Relaxed surfaces of NiSiO3 (R-3)

Miller indices refer to the conventional cell with roughly a = 4.7 Å, c = 13.2 Å. A slab's termination, or an adsorbate's site, needn't be the most stable one. Unless it was free, the lattice is the bulk crystal's, which may come from another functional.

A (0001) slab (8 Ni, 24 O and 8 Si atoms), relaxed in r2SCAN:
40
Lattice="4.7051 0 0 -2.3526 4.0748 0 0 0 31.5295" pbc="T T F"
Ni 0 0 7.381
O 2.937 0.015 7.965
O 0.897 1.524 7.965
O 3.224 2.536 7.965
Si 0 2.717 8.879
Si 2.353 1.358 9.002
O -0.839 1.524 9.939
O 1.452 2.586 9.939
O -0.613 4.04 9.939
Ni 0 0 10.926
Ni 0 2.717 11.533
O 3.266 0.129 12.509
O 0.831 1.182 12.509
O 2.961 2.764 12.509
Si 2.353 1.358 13.377
Si 0 0 13.616
O 1.521 0.177 14.484
O 3.792 1.229 14.484
O 1.745 2.669 14.484
Ni 0 2.717 15.465
Ni 2.353 1.358 16.065
O 0.607 1.405 17.046
O -1.439 2.846 17.046
O 0.832 3.898 17.046
Si 0 0 17.913
Si 0 2.717 18.153
O -0.608 1.311 19.02
O 1.521 2.892 19.02
O -0.913 3.946 19.02
Ni 2.353 1.358 19.996
Ni 0 0 20.604
O 2.966 0.035 21.591
O 0.9 1.489 21.591
O 3.192 2.551 21.591
Si 0 2.717 22.528
Si 2.353 1.358 22.651
O -0.871 1.539 23.565
O 1.455 2.551 23.565
O -0.584 4.06 23.565
Ni 0 0 24.149
